Relaxed point defects in InSe (Pnnm)

Each is one defect in a periodic cell, named by the atoms that it adds and removes. Nearby atoms may have rearranged, and its site needn't be the most stable one. Unless it was free, the lattice is the bulk crystal's, which may come from another functional.

One In vacancy (In23Se24, charge +1), loosely relaxed in r2SCAN+rVV10:
47
Lattice="9.2096 0 -4.1249 0 -11.0732 0 -9.2096 0 -8.2497" pbc="T T T"
Se -2.356 -9.434 -10.395
Se -2.146 -1.611 -10.37
In -2.813 -4.184 -10.302
In -1.874 -6.851 -10.231
In 1.914 -4.308 -10.224
In -4.061 -9.73 -8.283
In 0.626 -9.736 -8.341
Se -4.607 -7.137 -8.266
Se -9.098 -4.434 -8.286
Se -4.543 -3.899 -8.267
Se 0.038 -3.896 -8.296
In -5.094 -1.297 -8.263
In 4.039 -1.301 -8.28
Se -0.059 -7.165 -8.237
Se 4.603 -7.107 -8.196
In -0.48 -1.277 -8.229
Se -6.944 -9.476 -6.258
Se -6.922 -1.676 -6.287
Se -2.394 -9.454 -6.179
Se 2.248 -9.403 -6.181
In -6.343 -6.975 -6.176
In -1.783 -6.881 -6.174
In 2.82 -6.815 -6.176
In -2.779 -4.223 -6.195
In 1.725 -4.209 -6.196
In 6.378 -4.188 -6.191
Se -2.244 -1.62 -6.187
Se 2.341 -1.622 -6.188
Se 6.739 -9.466 -6.115
In -4.19 -9.716 -4.164
Se -4.57 -3.875 -4.159
Se -0.089 -7.158 -4.07
Se 4.613 -7.056 -4.147
Se 9.134 -6.785 -4.12
Se 0.012 -3.892 -4.129
Se 4.617 -3.895 -4.107
In 8.902 -1.372 -4.133
In -0.524 -1.271 -4.129
In 4.052 -1.321 -4.118
In 0.58 -9.727 -4.041
In 4.886 -9.676 -4.01
In 1.892 -4.291 -2.2
Se 2.341 -9.469 -2.085
In -1.963 -6.9 -2.122
In 2.855 -6.931 -2.089
Se 2.248 -1.661 -1.953
Se -2.191 -1.617 -1.98

One In vacancy (In23Se24, charge -1), relaxed in r2SCAN+rVV10:
47
Lattice="9.2096 0 -4.1249 0 -11.0732 0 -9.2096 0 -8.2497" pbc="T T T"
Se -0.03 -6.717 -12.359
Se 2.191 -9.455 -10.397
Se -2.346 -9.402 -10.361
Se -2.198 -1.599 -10.367
In 1.908 -4.239 -10.252
In -2.795 -4.13 -10.301
In -1.864 -6.799 -10.223
In 0.591 -9.782 -8.316
In -4.131 -9.744 -8.271
Se -4.649 -7.155 -8.253
Se -4.573 -3.948 -8.257
Se 0.066 -3.888 -8.282
In -5.026 -1.34 -8.303
In -0.566 -1.292 -8.308
In 4.135 -1.328 -8.253
Se -0.045 -7.184 -8.233
Se 4.583 -7.144 -8.216
Se -6.828 -1.641 -6.251
Se -2.403 -9.445 -6.194
Se 2.241 -9.424 -6.187
In -6.409 -6.932 -6.173
In -1.776 -6.87 -6.182
In 2.811 -6.832 -6.182
In -2.809 -4.237 -6.205
In 1.777 -4.2 -6.2
In 6.406 -4.141 -6.212
Se -2.239 -1.645 -6.194
Se 2.403 -1.624 -6.191
Se 6.824 -9.429 -6.129
Se -4.582 -3.929 -4.17
Se 0.045 -3.889 -4.15
In 0.568 -9.779 -4.071
In -4.134 -9.745 -4.131
In 5.019 -9.73 -4.077
Se -0.065 -7.185 -4.1
Se 4.575 -7.123 -4.129
Se 4.651 -3.917 -4.129
In -0.588 -1.29 -4.064
In 4.129 -1.328 -4.114
In 9.185 -0.002 -4.119
In 1.867 -4.271 -2.161
In 2.799 -6.94 -2.085
In -1.905 -6.831 -2.131
Se 2.201 -9.469 -2.016
Se 2.347 -1.668 -2.023
Se -2.194 -1.616 -1.988
Se 0.032 -4.356 -0.024

One In vacancy (In23Se24, charge -3), relaxed in r2SCAN+rVV10:
47
Lattice="9.2096 0 -4.1249 0 -11.0732 0 -9.2096 0 -8.2497" pbc="T T T"
In -1.678 -6.849 -10.444
In 1.736 -4.239 -10.404
Se -2.446 -9.418 -10.299
In -2.77 -4.229 -10.319
Se -2.289 -1.642 -10.292
In 0.591 -9.796 -8.354
In -4.194 -9.729 -8.275
Se 4.524 -7.107 -8.255
Se -4.568 -3.944 -8.256
Se 0.045 -3.905 -8.261
In -5.078 -1.335 -8.275
In -0.564 -1.309 -8.304
Se -0.066 -7.204 -8.242
Se -4.71 -7.14 -8.218
In 4.242 -1.367 -8.196
Se -6.909 -9.493 -6.191
Se -2.453 -9.466 -6.192
Se 2.21 -9.432 -6.193
Se 6.691 -9.437 -6.215
In -6.513 -6.909 -6.192
In -1.814 -6.904 -6.189
In 2.832 -6.842 -6.185
In -2.836 -4.264 -6.193
In 1.79 -4.212 -6.184
In 6.495 -4.235 -6.186
Se -2.239 -1.666 -6.187
Se 2.413 -1.643 -6.186
Se -6.761 -1.673 -6.148
In -4.272 -9.712 -4.178
Se 4.689 -3.927 -4.16
In 4.986 -9.716 -4.056
Se 9.196 -7.376 -4.129
Se -0.071 -7.19 -4.112
Se 4.57 -7.096 -4.129
Se -4.536 -3.965 -4.125
Se 0.036 -3.887 -4.134
In -0.582 -1.281 -4.067
In 4.189 -1.343 -4.138
In 9.061 -0.743 -4.111
In 0.579 -9.769 -4.03
Se 2.351 -9.475 -2.111
In 2.753 -6.894 -2.061
Se 2.422 -1.684 -2.092
Se -2.297 -1.624 -2.072
In 1.704 -4.262 -1.98
In -1.729 -6.899 -1.937
Se 0.01 -3.762 -0.012

One In vacancy (In23Se24, charge -2, atomic moments summing to 0.6 μB), loosely relaxed in r2SCAN+rVV10:
47
Lattice="9.2096 0 -4.1249 0 -11.0732 0 -9.2096 0 -8.2497" pbc="T T T"
Se 0.001 -7.192 -12.363
In -1.711 -6.85 -10.394
Se -2.405 -9.421 -10.321
In -2.794 -4.225 -10.308
In 1.821 -4.245 -10.326
Se -2.252 -1.628 -10.308
In 0.603 -9.76 -8.348
In -4.154 -9.712 -8.282
Se -9.154 -3.99 -8.268
Se -4.572 -3.91 -8.263
Se 0.043 -3.885 -8.271
In -5.096 -1.304 -8.263
In -0.539 -1.28 -8.27
Se -0.065 -7.178 -8.23
Se -4.689 -7.127 -8.231
Se 4.548 -7.094 -8.241
In 4.178 -1.332 -8.224
Se -6.941 -9.479 -6.221
Se -2.439 -9.452 -6.189
Se 2.229 -9.42 -6.189
Se 6.722 -9.44 -6.186
In -6.467 -6.924 -6.185
In -1.801 -6.89 -6.175
In 2.83 -6.829 -6.183
In -2.823 -4.248 -6.201
In 1.764 -4.207 -6.184
In 6.448 -4.236 -6.205
Se -6.824 -1.649 -6.183
Se -2.252 -1.646 -6.19
Se 2.389 -1.634 -6.189
In -4.24 -9.697 -4.163
Se -0.068 -7.174 -4.098
Se 4.582 -7.086 -4.132
Se -4.559 -3.926 -4.144
Se 0.028 -3.878 -4.13
Se 4.669 -3.907 -4.147
In -0.559 -1.265 -4.102
In 4.145 -1.324 -4.137
In 8.93 -1.279 -4.126
In 0.589 -9.75 -4.035
In 4.977 -9.703 -4.05
Se 2.32 -9.474 -2.08
In 2.779 -6.909 -2.076
In 1.799 -4.255 -2.065
Se 2.377 -1.654 -2.065
Se -2.278 -1.624 -2.07
In -1.762 -6.902 -1.961

One Se vacancy (In24Se23, charge +2), relaxed in r2SCAN+rVV10:
47
Lattice="9.2096 0 -4.1249 0 -11.0732 0 -9.2096 0 -8.2497" pbc="T T T"
Se -2.355 -9.447 -10.364
Se -2.185 -1.712 -10.356
Se 2.253 -9.489 -10.29
In -1.745 -6.858 -10.313
In -2.861 -4.282 -10.328
In 2.205 -4.266 -9.907
In -4.042 -9.81 -8.264
Se -4.618 -7.213 -8.25
Se 0.066 -3.951 -8.314
Se -4.538 -3.938 -8.282
In -5.098 -1.346 -8.253
In -0.47 -1.347 -8.262
In 3.973 -1.257 -8.277
In 0.463 -9.764 -8.231
In -8.571 -9.491 -8.242
Se -0.036 -7.175 -8.245
Se 4.595 -7.189 -8.211
Se -9.184 -6.91 -8.245
Se -6.918 -1.688 -6.272
Se -2.341 -9.459 -6.191
Se 2.211 -9.464 -6.185
In -6.304 -6.942 -6.188
In -1.77 -6.868 -6.175
In 2.804 -6.886 -6.2
In 6.266 -4.351 -6.204
In 1.714 -4.281 -6.186
In -2.767 -4.231 -6.233
Se -2.2 -1.657 -6.201
Se 2.3 -1.672 -6.193
Se 6.832 -9.495 -6.148
Se -4.59 -3.86 -4.196
In 8.312 -0.727 -4.174
In -4.064 -9.775 -4.135
In 0.457 -9.781 -4.149
In 5.037 -9.729 -4.121
Se -0.046 -7.186 -4.083
Se 4.564 -7.145 -4.139
Se 0.052 -3.96 -4.092
Se 4.542 -3.878 -4.103
In -0.491 -1.363 -4.128
In 3.956 -1.263 -4.091
In 2.181 -4.235 -2.444
Se 2.24 -9.474 -2.091
In 2.859 -6.921 -2.051
In -1.764 -6.91 -2.047
Se -2.236 -1.781 -2.048
Se 2.254 -1.656 -1.96

One Se vacancy (In24Se23, charge -2), relaxed in r2SCAN+rVV10:
47
Lattice="9.2096 0 -4.1249 0 -11.0732 0 -9.2096 0 -8.2497" pbc="T T T"
In 1.607 -4.18 -10.913
Se -2.386 -9.418 -10.311
Se 2.267 -9.391 -10.33
In -1.826 -6.811 -10.333
In -2.887 -4.193 -10.264
Se -2.324 -1.618 -10.298
Se 0.099 -3.919 -8.425
In 0.542 -9.778 -8.317
Se -0.052 -7.169 -8.268
Se 4.54 -7.155 -8.253
In -0.512 -1.343 -8.324
In -8.893 -9.775 -8.244
In -4.117 -9.711 -8.237
Se -4.623 -7.134 -8.202
Se -4.522 -3.886 -8.179
In -5.107 -1.273 -8.245
In 4.154 -1.339 -8.244
In 6.333 -4.227 -6.252
Se -2.345 -9.453 -6.18
Se 2.206 -9.44 -6.194
In -1.767 -6.869 -6.199
In 2.821 -6.855 -6.198
In -6.473 -6.776 -6.178
In -2.703 -4.205 -6.163
In 1.737 -4.231 -6.203
Se -6.799 -1.641 -6.173
Se -2.14 -1.627 -6.164
Se 2.379 -1.649 -6.201
In 5.147 -9.805 -4.16
In -4.123 -9.74 -4.156
Se 4.633 -7.202 -4.193
Se 4.62 -3.96 -4.154
Se -4.55 -3.926 -4.18
In 0.527 -9.765 -4.057
Se -0.03 -7.16 -4.11
Se 9.113 -6.965 -4.13
In 4.104 -1.365 -4.104
Se 0.128 -3.939 -4.007
In 8.981 -1.668 -4.044
In -0.468 -1.349 -4.031
Se -2.341 -9.442 -2.126
In -1.816 -6.83 -2.06
In 2.872 -6.846 -2.128
Se 2.264 -9.421 -2.046
Se -2.222 -1.68 -2.023
Se 2.385 -1.665 -2.028
In 1.72 -4.281 -1.583

One Se vacancy (In24Se23, charge -1, atomic moments summing to 0.6 μB), relaxed in r2SCAN+rVV10:
47
Lattice="9.2096 0 -4.1249 0 -11.0732 0 -9.2096 0 -8.2497" pbc="T T T"
In 1.577 -4.157 -10.865
Se -2.243 -1.655 -10.352
Se -2.351 -9.431 -10.341
Se 2.242 -9.382 -10.345
In -1.807 -6.826 -10.32
In -2.878 -4.216 -10.288
Se 0.096 -3.922 -8.413
In 0.54 -9.777 -8.302
In -4.077 -9.727 -8.255
Se -0.041 -7.17 -8.262
In -0.502 -1.343 -8.308
In -8.844 -9.745 -8.229
Se 4.539 -7.171 -8.248
Se -4.624 -7.148 -8.231
Se -4.527 -3.887 -8.218
In -5.095 -1.278 -8.238
In 4.132 -1.33 -8.241
Se -2.34 -9.446 -6.182
Se 2.212 -9.447 -6.193
Se 6.872 -9.447 -6.194
In -1.753 -6.863 -6.193
In 2.803 -6.86 -6.2
In -6.451 -6.764 -6.194
In 6.31 -4.251 -6.23
In -2.727 -4.213 -6.173
In 1.744 -4.231 -6.214
Se -6.795 -1.627 -6.182
Se -2.161 -1.635 -6.174
Se 2.37 -1.649 -6.195
Se -4.549 -3.916 -4.17
In -4.085 -9.752 -4.132
In 0.517 -9.775 -4.087
In 5.118 -9.786 -4.144
Se -0.032 -7.171 -4.1
Se 4.569 -7.187 -4.148
Se 9.13 -7.019 -4.128
Se 4.596 -3.95 -4.139
In 8.976 -1.566 -4.07
In -0.483 -1.356 -4.053
In 4.094 -1.354 -4.112
Se 0.115 -3.94 -4.029
In 2.832 -6.851 -2.074
In -1.81 -6.843 -2.063
Se 2.23 -9.429 -2.034
Se -2.169 -1.718 -1.979
Se 2.373 -1.632 -2.02
In 1.72 -4.232 -1.674

One interstitial In atom (In25Se24, charge +1), relaxed in r2SCAN+rVV10:
49
Lattice="9.2096 0 -4.1249 0 -11.0732 0 -9.2096 0 -8.2497" pbc="T T T"
Se -2.325 -9.274 -10.527
In -2.899 -4.196 -10.377
Se 2.063 -9.368 -10.341
In -1.73 -6.728 -10.343
In 1.69 -4.206 -10.312
Se -2.192 -1.662 -10.301
Se 2.211 -1.588 -10.218
In -5.371 -9.605 -8.295
Se -4.596 -3.989 -8.267
Se 4.55 -3.888 -8.262
In -2.714 -10.782 -8.243
In 0.401 -9.761 -8.155
In -9.076 -9.635 -8.194
Se -0.053 -7.161 -8.238
Se -4.684 -7.076 -8.239
Se 4.495 -7.141 -8.241
Se 0.01 -4.093 -8.224
In -5.357 -1.495 -8.226
In -0.171 -1.485 -8.246
In 4.077 -1.285 -8.24
Se 2.17 -9.465 -6.168
Se 6.801 -9.372 -6.188
In 2.744 -6.869 -6.194
In -6.421 -6.775 -6.173
In -2.895 -4.2 -6.154
In 1.821 -4.221 -6.162
In 6.313 -4.179 -6.205
Se -2.168 -1.682 -6.162
Se 2.31 -1.619 -6.204
In -1.668 -6.705 -6.109
Se -2.239 -9.28 -5.972
In 0.237 -9.709 -4.274
In 5.03 -9.672 -4.167
Se 4.55 -3.843 -4.16
In 8.662 -1.279 -4.188
In -4.128 -9.72 -4.101
Se 4.492 -7.093 -4.139
Se 0.027 -3.91 -4.127
In 4.05 -1.241 -4.133
Se 0.057 -7.082 -4.02
In -0.475 -1.338 -4.04
Se 2.058 -9.348 -2.056
In -1.813 -6.774 -2.067
In 2.732 -6.776 -2.102
In 1.758 -4.158 -2.076
Se -2.315 -1.594 -2.076
Se 2.237 -1.54 -2.111
Se -0.022 -7.009 -0.055
Se 0.007 -3.846 -0.038

One interstitial In atom (In25Se24, charge +3), relaxed in r2SCAN+rVV10:
49
Lattice="9.2096 0 -4.1249 0 -11.0732 0 -9.2096 0 -8.2497" pbc="T T T"
Se -2.278 -9.377 -10.35
Se 2.09 -9.345 -10.364
In -2.889 -4.195 -10.309
In 1.7 -4.22 -10.327
In -1.766 -6.763 -10.239
Se -2.11 -1.637 -10.181
Se 2.247 -1.602 -10.242
In -2.963 -10.923 -8.252
In -5.488 -9.577 -8.314
Se -4.675 -7.116 -8.265
Se 4.581 -7.132 -8.266
Se -4.664 -3.984 -8.279
In -5.508 -1.553 -8.295
In -9.103 -9.611 -8.2
Se 0.035 -7.119 -8.231
Se 0.079 -4.012 -8.213
In -0.101 -1.43 -8.212
In 4.117 -1.289 -8.239
In 0.467 -9.712 -8.103
Se -2.154 -1.613 -6.273
Se 6.799 -9.38 -6.175
In -6.382 -6.758 -6.154
In 2.855 -6.835 -6.17
In -1.727 -6.736 -6.209
In -2.895 -4.181 -6.215
In 1.851 -4.214 -6.153
In 6.349 -4.162 -6.188
Se 2.365 -1.607 -6.197
Se -2.216 -9.375 -6.137
Se 2.255 -9.42 -6.143
In 0.232 -9.669 -4.349
Se -4.586 -3.873 -4.167
Se -0.052 -3.886 -4.217
In 8.712 -1.265 -4.194
In -4.111 -9.723 -4.125
In 5.083 -9.7 -4.105
Se -0.055 -7.065 -4.091
Se 4.561 -7.11 -4.056
Se 9.082 -7.012 -4.111
Se 9.147 -3.854 -4.115
Se 4.61 -3.847 -4.107
In 4.088 -1.259 -4.129
In -0.481 -1.294 -4.028
Se 2.157 -1.595 -2.155
In -1.863 -6.783 -2.066
In 2.751 -6.762 -2.109
In 1.595 -4.217 -2.105
Se -2.297 -1.573 -2.066
Se 2.009 -9.348 -2.046

One interstitial In atom (In25Se24, charge -1), loosely relaxed in r2SCAN+rVV10:
49
Lattice="9.2096 0 -4.1249 0 -11.0732 0 -9.2096 0 -8.2497" pbc="T T T"
Se -2.244 -9.29 -10.734
In -1.723 -6.748 -10.404
Se 2.074 -9.39 -10.334
In -2.895 -4.192 -10.348
In 1.658 -4.224 -10.281
Se -2.224 -1.639 -10.337
Se 2.175 -1.624 -10.182
In -2.596 -10.605 -8.293
In -5.304 -9.696 -8.252
In -0.205 -1.488 -8.272
In -9.048 -9.618 -8.239
Se -0.116 -7.17 -8.237
Se -4.671 -7.123 -8.225
Se 4.467 -7.145 -8.221
Se -0.077 -4.109 -8.196
Se -4.588 -3.996 -8.248
Se 4.564 -3.93 -8.247
In -5.337 -1.48 -8.202
In 4.089 -1.326 -8.246
In 0.438 -9.756 -8.144
Se 6.799 -9.385 -6.18
In -6.436 -6.795 -6.187
In 2.72 -6.837 -6.185
In -2.851 -4.191 -6.155
In 1.746 -4.208 -6.157
In 6.351 -4.162 -6.2
Se 2.272 -1.618 -6.217
Se 6.86 -1.56 -6.212
Se 2.194 -9.445 -6.127
In -1.731 -6.767 -6.086
Se -2.239 -1.637 -6.149
Se -2.194 -9.334 -5.799
In 0.225 -9.677 -4.216
In 4.939 -9.655 -4.194
Se 4.516 -7.042 -4.173
Se 4.571 -3.857 -4.166
In 8.668 -1.269 -4.202
In -4.169 -9.731 -4.057
Se -0.027 -3.905 -4.119
In -0.505 -1.319 -4.062
In 4.044 -1.264 -4.147
Se 0.058 -7.04 -4.015
Se 2.186 -9.358 -2.077
In -1.834 -6.786 -2.063
In 2.79 -6.77 -2.076
In 1.761 -4.168 -2.091
Se 2.24 -1.573 -2.132
Se 0.045 -6.963 -0.102
Se 0.014 -3.844 -0.047

One interstitial In atom (In25Se24, charge -3), loosely relaxed in r2SCAN+rVV10:
49
Lattice="9.2096 0 -4.1249 0 -11.0732 0 -9.2096 0 -8.2497" pbc="T T T"
In 1.84 -4.137 -10.438
In -2.689 -4.265 -10.336
Se -2.261 -1.675 -10.336
Se -2.131 -9.698 -10.227
In -2.175 -7.023 -10.193
In 2.347 -6.67 -9.112
In 0.515 -9.778 -8.35
In -8.607 -9.714 -8.311
In -6.786 -6.374 -8.315
Se -4.53 -3.946 -8.286
Se -0.025 -3.895 -8.337
In -5.076 -1.366 -8.28
In 4.12 -1.377 -8.269
In -3.911 -9.898 -8.185
Se -4.197 -7.318 -8.179
In -0.534 -1.331 -8.247
Se -0.337 -7.26 -8.132
In 1.791 -4.183 -6.337
Se 2.262 -9.487 -6.248
Se -6.914 -9.25 -6.212
In -2.77 -4.262 -6.159
In 6.465 -4.269 -6.173
Se -2.322 -1.672 -6.198
Se 2.352 -1.589 -6.207
Se -6.851 -1.522 -6.219
Se -2.247 -9.675 -6.064
In -2.2 -7.01 -6.13
In 2.707 -6.856 -6.127
Se -0.018 -3.912 -4.251
In 0.498 -9.784 -4.168
In 4.159 -1.384 -4.175
In -0.536 -1.341 -4.162
In 8.702 -1.262 -4.155
Se -0.309 -7.243 -4.098
Se -4.59 -3.97 -4.117
Se 4.657 -3.979 -4.134
In -3.977 -9.884 -3.996
In 5.331 -9.904 -4.036
Se 5.05 -7.311 -4.029
Se 8.891 -7.241 -4.015
Se -4.279 -7.281 -3.881
In 2.434 -6.704 -3.262
Se 2.292 -9.281 -2.166
In 1.79 -4.12 -2.187
Se -2.277 -1.678 -2.087
Se 2.378 -1.525 -2.108
Se -2.163 -9.675 -1.997
In -2.047 -6.998 -2.008
Se -0.009 -3.842 -0.095

One interstitial In atom (In25Se24, charge +2, atomic moments summing to 0.7 μB), relaxed in r2SCAN+rVV10:
49
Lattice="9.2096 0 -4.1249 0 -11.0732 0 -9.2096 0 -8.2497" pbc="T T T"
Se -2.299 -9.364 -10.369
Se 2.085 -9.35 -10.346
In -1.764 -6.766 -10.261
In -2.886 -4.201 -10.329
In 1.702 -4.205 -10.326
Se -2.134 -1.658 -10.242
Se 2.242 -1.588 -10.242
In -5.454 -9.523 -8.336
Se 4.557 -7.142 -8.257
Se -4.689 -7.037 -8.262
Se -4.635 -3.983 -8.274
In -5.434 -1.522 -8.276
In -2.945 -10.932 -8.226
In -9.084 -9.62 -8.188
Se 0.006 -7.129 -8.229
Se 0.057 -4.032 -8.22
In -0.137 -1.441 -8.231
In 4.113 -1.298 -8.248
In 0.447 -9.725 -8.131
Se 2.231 -9.441 -6.153
Se 6.798 -9.381 -6.176
In 2.822 -6.854 -6.179
In -6.405 -6.764 -6.159
In -1.717 -6.736 -6.181
In -2.893 -4.193 -6.195
In 1.842 -4.221 -6.16
In 6.339 -4.168 -6.19
Se -2.134 -1.66 -6.207
Se 2.353 -1.615 -6.205
Se -2.225 -9.364 -6.112
In 0.241 -9.691 -4.325
Se -4.615 -3.889 -4.153
Se -0.019 -3.906 -4.179
In 8.686 -1.268 -4.187
In -4.109 -9.73 -4.129
In 5.073 -9.691 -4.109
Se -0.031 -7.084 -4.076
Se 4.542 -7.105 -4.083
Se 9.11 -7.015 -4.124
Se 4.589 -3.848 -4.123
Se 9.176 -3.848 -4.141
In 4.076 -1.255 -4.13
In -0.453 -1.321 -4.021
Se 1.995 -9.314 -2.068
In -1.847 -6.784 -2.065
In 2.736 -6.748 -2.112
In 1.659 -4.177 -2.096
Se -2.302 -1.581 -2.071
Se 2.183 -1.547 -2.134

One interstitial Se atom (In24Se25, charge +2), loosely relaxed in r2SCAN+rVV10:
49
Lattice="9.2096 0 -4.1249 0 -11.0732 0 -9.2096 0 -8.2497" pbc="T T T"
Se -0.23 -7.243 -12.212
Se -2.258 -9.481 -10.363
In 1.136 -3.843 -10.44
In -2.907 -4.222 -10.339
Se -2.27 -1.648 -10.315
Se 2.324 -9.722 -10.249
In -1.949 -6.858 -10.031
Se -4.363 -7.295 -8.357
In -3.931 -9.929 -8.303
In -5.106 -1.412 -8.301
In 4.114 -1.354 -8.255
In -8.516 -9.825 -8.242
In 0.5 -9.766 -8.183
Se 0.042 -7.16 -8.25
Se -4.632 -4.007 -8.248
Se -0.068 -3.911 -8.181
In -0.593 -1.284 -8.213
Se 4.703 -7.2 -8.069
Se -7.414 -6.048 -7.54
Se -2.32 -9.441 -6.159
Se 2.263 -9.444 -6.173
In -1.696 -6.843 -6.199
In -2.855 -4.255 -6.188
In 1.87 -4.175 -6.218
In 6.344 -4.103 -6.228
Se -6.838 -1.634 -6.225
Se -2.325 -1.64 -6.188
Se 2.365 -1.582 -6.22
In -5.785 -7.436 -6.124
In 2.745 -6.852 -6.123
Se 4.628 -7.12 -4.159
Se -4.629 -3.956 -4.172
Se 0.019 -3.861 -4.238
Se 4.624 -3.855 -4.181
In -0.527 -1.271 -4.191
In 4.086 -1.247 -4.152
In 8.472 -1.143 -4.232
In 0.542 -9.737 -4.091
In 5.155 -9.713 -4.127
Se 0.042 -7.122 -4.126
In -3.94 -9.849 -4.024
In -1.832 -6.723 -2.252
In 1.77 -4.129 -2.218
Se -2.375 -1.495 -2.2
In 2.92 -6.733 -2.137
Se 2.362 -1.553 -2.096
Se -2.206 -9.355 -1.987
Se 2.297 -9.328 -2.045
Se -0.245 -3.708 -0.299

One interstitial Se atom (In24Se25, charge +4), loosely relaxed in r2SCAN+rVV10:
49
Lattice="9.2096 0 -4.1249 0 -11.0732 0 -9.2096 0 -8.2497" pbc="T T T"
In 1.253 -3.754 -10.474
Se -2.215 -9.401 -10.41
In -2.944 -4.218 -10.346
Se -2.367 -1.629 -10.21
In -1.806 -6.782 -10.094
Se 0.143 -7.154 -8.284
In -3.703 -10.006 -8.222
In -8.642 -9.803 -8.224
In 0.529 -9.784 -8.218
Se -4.134 -7.38 -8.182
Se -7.324 -5.933 -8.183
Se -4.639 -4.033 -8.226
Se 0.015 -3.94 -8.223
In -4.989 -1.41 -8.235
In -0.54 -1.32 -8.194
In 4.123 -1.331 -8.244
Se 4.63 -7.179 -8.144
Se 6.756 -1.559 -6.298
Se -6.812 -1.491 -6.254
Se -6.925 -9.624 -6.214
Se 2.258 -9.475 -6.167
In -5.917 -7.28 -6.217
In 2.685 -6.88 -6.156
In -1.534 -6.825 -6.172
In -2.848 -4.301 -6.176
In 1.932 -4.167 -6.199
In 6.156 -4.156 -6.215
Se -2.287 -1.696 -6.186
Se 2.355 -1.572 -6.217
Se -2.133 -9.445 -6.09
In 0.449 -9.752 -4.178
In 5.165 -9.731 -4.169
Se -4.697 -3.947 -4.23
Se 0.014 -3.901 -4.202
Se 8.736 -3.649 -4.21
In 4.077 -1.262 -4.161
In -3.981 -9.809 -4.111
Se 9.012 -7.184 -4.141
Se 4.601 -7.107 -4.136
Se 4.5 -3.886 -4.111
In -0.576 -1.297 -4.14
In 8.28 -1.06 -4.148
Se 0.112 -7.123 -4.031
In -1.901 -6.73 -2.308
Se 2.224 -9.614 -2.04
Se -2.279 -9.355 -2.05
In 1.35 -3.775 -2
Se 2.418 -1.464 -1.991
In 3.348 -7.341 -1.904

One interstitial Se atom (In24Se25, charge +1, atomic moments summing to 0.7 μB), relaxed in r2SCAN+rVV10:
49
Lattice="9.2096 0 -4.1249 0 -11.0732 0 -9.2096 0 -8.2497" pbc="T T T"
Se -2.259 -9.501 -10.372
In -2.823 -4.213 -10.366
In 1.241 -3.782 -10.345
Se -2.253 -1.628 -10.324
In -1.886 -6.87 -10.203
Se -4.329 -7.288 -8.377
In -3.932 -9.912 -8.319
In -8.602 -9.752 -8.25
Se 0.027 -7.141 -8.286
Se -4.536 -3.966 -8.289
In -5.084 -1.397 -8.309
In 4.099 -1.386 -8.257
In 0.533 -9.735 -8.234
In -0.598 -1.244 -8.209
Se -0.069 -3.867 -8.146
Se 4.7 -7.252 -8.024
Se -7.325 -5.911 -7.336
Se -6.889 -9.614 -6.175
Se 2.241 -9.457 -6.168
Se -2.338 -9.437 -6.173
In -1.691 -6.843 -6.246
In -2.848 -4.249 -6.192
In 1.85 -4.185 -6.175
In 6.346 -4.158 -6.235
Se -2.316 -1.631 -6.175
Se 2.368 -1.6 -6.202
Se -6.838 -1.537 -6.231
In -5.702 -7.33 -6.117
In 2.725 -6.866 -6.096
In 8.503 -1.144 -4.251
Se 8.846 -7.271 -4.165
Se -4.655 -3.98 -4.191
Se 0.022 -3.881 -4.19
Se 4.635 -3.881 -4.175
In -0.53 -1.294 -4.17
In -3.99 -9.889 -4.077
In 0.526 -9.749 -4.084
In 5.155 -9.735 -4.139
Se 0.009 -7.142 -4.148
Se 4.589 -7.146 -4.123
In 4.095 -1.281 -4.13
In -1.877 -6.789 -2.26
Se -2.386 -1.551 -2.2
Se -2.286 -9.43 -2.062
In 1.731 -4.174 -2.111
Se 2.363 -1.593 -2.078
Se 2.28 -9.356 -2.04
In 2.9 -6.76 -2.041
Se -0.229 -3.711 -0.221

In in place of one Se atom (In25Se23, charge +1), relaxed in r2SCAN+rVV10:
48
Lattice="9.2096 0 -4.1249 0 -11.0732 0 -9.2096 0 -8.2497" pbc="T T T"
In -0.188 -1.319 -12.221
Se -2.373 -9.44 -10.32
Se 2.256 -9.434 -10.295
In -1.833 -6.851 -10.323
In -2.856 -4.204 -10.3
Se -2.274 -1.626 -10.323
In 2.123 -4.156 -10.046
In 0.508 -9.759 -8.251
In -4.105 -9.736 -8.254
Se -0.044 -7.156 -8.278
Se -4.567 -3.931 -8.252
Se 0.051 -3.896 -8.323
In -5.02 -1.319 -8.272
In -8.821 -9.641 -8.2
Se -4.659 -7.149 -8.239
Se 4.531 -7.143 -8.225
In -0.567 -1.298 -8.248
In 4.118 -1.284 -8.201
In 6.216 -4.327 -6.25
Se 2.206 -9.452 -6.171
Se 6.819 -9.536 -6.213
Se -2.38 -9.431 -6.188
In -6.414 -6.889 -6.205
In -1.735 -6.862 -6.189
In 2.766 -6.868 -6.176
In -2.788 -4.242 -6.223
In 1.734 -4.228 -6.214
Se -2.24 -1.651 -6.158
Se -6.809 -1.565 -6.208
Se 2.329 -1.639 -6.195
Se 6.926 -1.778 -6.11
In 8.787 -4.124 -4.477
In -4.142 -9.72 -4.162
Se 9.094 -7.002 -4.185
Se -4.662 -3.905 -4.237
In 0.484 -9.786 -4.095
In 5.113 -9.754 -4.132
Se -0.05 -7.178 -4.082
Se 4.562 -7.165 -4.134
Se 0.064 -3.932 -4.095
Se 4.521 -3.903 -4.104
In 4.034 -1.266 -4.129
In -0.571 -1.34 -4.04
In 2.213 -4.225 -2.446
In -1.941 -6.951 -2.144
In 2.819 -6.957 -2.057
Se 2.212 -9.486 -2.036
Se 2.349 -1.631 -2.006
